Relaxed structures from a DFT study of N on Si's site next to interstitial C in Si (Fd-3m)

They can include metastable forms, forms that only their symmetry keeps from distorting, and reference structures, such as a clean host or a free molecule. Many lattices were held, and may come from another functional. Learned potentials proposed many of the starting structures, and made any amorphous part.

A supercell with the defect (1 C, 1 N and 215 Si atoms, charge +1), relaxed in r2SCAN:
217
Lattice="16.3327 0 0 0 0 16.3327 0 -16.3327 0" pbc="T T T"
Si 11.73 -15.839 0.48
Si 14.106 -1.882 0.481
Si 0.669 -15.656 0.682
Si 6.135 -15.657 0.687
Si 8.944 -13.03 0.691
Si 3.406 -12.929 0.687
Si 14.289 -12.943 0.682
Si 0.683 -10.205 0.687
Si 6.154 -10.228 0.692
Si 11.573 -10.214 0.688
Si 3.384 -7.458 0.692
Si 8.856 -7.473 0.692
Si 14.288 -7.477 0.687
Si 6.139 -4.757 0.692
Si 0.582 -4.668 0.691
Si 3.397 -2.039 0.688
Si 11.582 -4.674 0.763
Si 8.938 -2.03 0.763
N 12.799 -0.813 1.116
Si 10.379 -14.469 2.021
Si 4.772 -14.295 2.043
Si 2.025 -11.587 2.047
Si 7.544 -11.626 2.034
Si 12.936 -11.579 2.045
Si 4.775 -8.837 2.043
Si 10.212 -8.848 2.045
Si 15.65 -8.84 2.043
Si 1.986 -6.068 2.034
Si 12.926 -6.11 2.043
Si 4.764 -3.401 2.044
Si 15.476 -3.232 2.021
Si 2.033 -0.676 2.045
Si 7.502 -0.686 2.043
Si 15.584 -14.36 2.051
Si 7.532 -6.081 2.052
Si 10.398 -3.213 2.27
Si 12.705 -0.905 2.806
Si 8.953 -15.76 3.399
Si 3.403 -15.653 3.402
Si 0.643 -12.969 3.407
Si 6.168 -12.967 3.4
Si 11.599 -12.974 3.398
Si 3.402 -10.211 3.403
Si 8.858 -10.225 3.399
Si 14.292 -10.208 3.402
Si 6.148 -7.464 3.402
Si 11.566 -7.479 3.404
Si 0.646 -7.444 3.4
Si 3.387 -4.754 3.399
Si 8.911 -4.7 3.425
Si 14.184 -4.659 3.4
Si 0.637 -2.013 3.398
Si 6.132 -2.046 3.404
Si 14.28 -15.664 3.606
C 11.507 -2.104 3.583
Si 7.558 -14.347 4.744
Si 10.22 -11.599 4.746
Si 15.598 -6.054 4.743
Si 2.013 -3.392 4.746
Si 12.722 -3.273 4.697
Si 10.338 -0.89 4.697
Si 2.042 -14.294 4.764
Si 4.787 -11.584 4.752
Si 15.65 -11.569 4.764
Si 7.487 -8.859 4.755
Si 2.029 -8.825 4.751
Si 12.928 -8.844 4.757
Si 4.753 -6.126 4.755
Si 10.197 -6.133 4.775
Si 7.479 -3.414 4.775
Si 4.767 -0.684 4.757
Si 12.911 -14.255 4.873
Si 15.689 -0.7 4.873
Si 6.148 -15.662 6.105
Si 11.56 -15.722 6.118
Si 3.412 -12.929 6.115
Si 8.857 -12.947 6.118
Si 0.683 -10.2 6.115
Si 6.126 -10.213 6.123
Si 11.571 -10.221 6.109
Si 3.399 -7.486 6.123
Si 8.836 -7.501 6.124
Si 14.283 -7.463 6.105
Si 0.665 -4.755 6.118
Si 6.111 -4.776 6.124
Si 11.528 -4.743 6.125
Si 8.868 -2.084 6.125
Si 14.222 -2.051 6.118
Si 3.39 -2.041 6.109
Si 0.71 -15.633 6.174
Si 14.312 -12.901 6.174
Si 4.783 -14.295 7.466
Si 10.198 -14.327 7.47
Si 15.667 -14.277 7.518
Si 2.051 -11.561 7.476
Si 7.492 -11.577 7.478
Si 12.926 -11.551 7.503
Si 10.208 -8.86 7.472
Si 4.763 -8.849 7.484
Si 15.65 -8.828 7.465
Si 2.036 -6.12 7.478
Si 7.474 -6.138 7.484
Si 12.929 -6.102 7.464
Si 4.751 -3.404 7.472
Si 10.186 -3.426 7.526
Si 15.617 -3.414 7.47
Si 2.06 -0.685 7.503
Si 7.509 -0.683 7.464
Si 12.931 -0.68 7.519
Si 3.428 -15.651 8.841
Si 6.127 -12.932 8.842
Si 11.566 -12.946 8.832
Si 3.405 -10.207 8.849
Si 8.848 -10.213 8.844
Si 14.295 -10.184 8.841
Si 0.68 -7.485 8.842
Si 11.563 -7.482 8.82
Si 3.399 -4.764 8.844
Si 0.666 -2.045 8.832
Si 6.13 -2.049 8.82
Si 8.839 -15.658 8.851
Si 14.298 -15.646 8.862
Si 0.701 -12.911 8.858
Si 6.12 -7.492 8.853
Si 8.822 -4.79 8.866
Si 14.286 -4.772 8.851
Si 11.56 -2.051 8.86
Si 2.072 -14.282 10.199
Si 7.482 -14.292 10.21
Si 12.931 -14.284 10.207
Si 4.769 -11.569 10.207
Si 10.209 -11.573 10.204
Si 15.663 -11.541 10.2
Si 7.488 -8.851 10.211
Si 2.043 -8.843 10.207
Si 12.927 -8.834 10.197
Si 4.76 -6.124 10.211
Si 10.199 -6.15 10.204
Si 15.652 -6.13 10.21
Si 2.039 -3.402 10.204
Si 7.462 -3.413 10.204
Si 12.928 -3.411 10.209
Si 4.778 -0.685 10.197
Si 10.201 -0.684 10.209
Si 15.66 -0.681 10.206
Si 0.706 -15.648 11.546
Si 14.297 -12.906 11.546
Si 6.119 -15.655 11.57
Si 11.566 -15.651 11.559
Si 3.417 -12.927 11.58
Si 8.845 -12.929 11.567
Si 0.686 -10.195 11.58
Si 6.127 -10.21 11.573
Si 11.568 -10.197 11.569
Si 3.402 -7.485 11.573
Si 8.846 -7.497 11.586
Si 14.29 -7.493 11.57
Si 0.683 -4.767 11.567
Si 6.115 -4.767 11.586
Si 11.561 -4.786 11.552
Si 8.826 -2.051 11.552
Si 3.417 -2.044 11.569
Si 14.294 -2.046 11.558
Si 4.772 -14.291 12.945
Si 10.207 -14.293 12.92
Si 15.683 -14.262 12.879
Si 2.053 -11.559 12.934
Si 7.49 -11.569 12.936
Si 12.939 -11.558 12.92
Si 4.767 -8.845 12.932
Si 15.654 -8.84 12.944
Si 2.043 -6.122 12.936
Si 7.486 -6.126 12.944
Si 12.92 -6.14 12.919
Si 10.186 -3.426 12.89
Si 15.652 -3.404 12.92
Si 2.054 -0.674 12.92
Si 7.473 -0.692 12.92
Si 12.93 -0.682 12.905
Si 10.213 -8.839 12.961
Si 4.773 -3.4 12.961
Si 14.321 -15.624 14.212
Si 11.545 -2.068 14.226
Si 3.404 -15.654 14.301
Si 8.825 -15.653 14.259
Si 0.688 -12.924 14.288
Si 6.138 -12.93 14.307
Si 11.571 -12.927 14.27
Si 3.411 -10.201 14.3
Si 8.852 -10.219 14.311
Si 14.291 -10.208 14.301
Si 0.682 -7.474 14.307
Si 6.124 -7.489 14.301
Si 11.568 -7.458 14.331
Si 3.393 -4.76 14.311
Si 8.851 -4.761 14.304
Si 14.291 -4.787 14.259
Si 0.685 -2.042 14.27
Si 6.154 -2.045 14.331
Si 12.978 -14.277 15.59
Si 12.897 -3.439 15.578
Si 10.173 -0.715 15.578
Si 15.667 -0.635 15.59
Si 2.039 -14.286 15.659
Si 7.504 -14.305 15.658
Si 4.772 -11.566 15.66
Si 10.226 -11.591 15.661
Si 15.659 -11.573 15.659
Si 2.047 -8.84 15.66
Si 7.495 -8.843 15.664
Si 12.931 -8.844 15.663
Si 4.769 -6.117 15.663
Si 10.216 -6.067 15.709
Si 15.64 -6.108 15.658
Si 2.021 -3.387 15.661
Si 7.545 -3.397 15.709
Si 4.768 -0.682 15.663
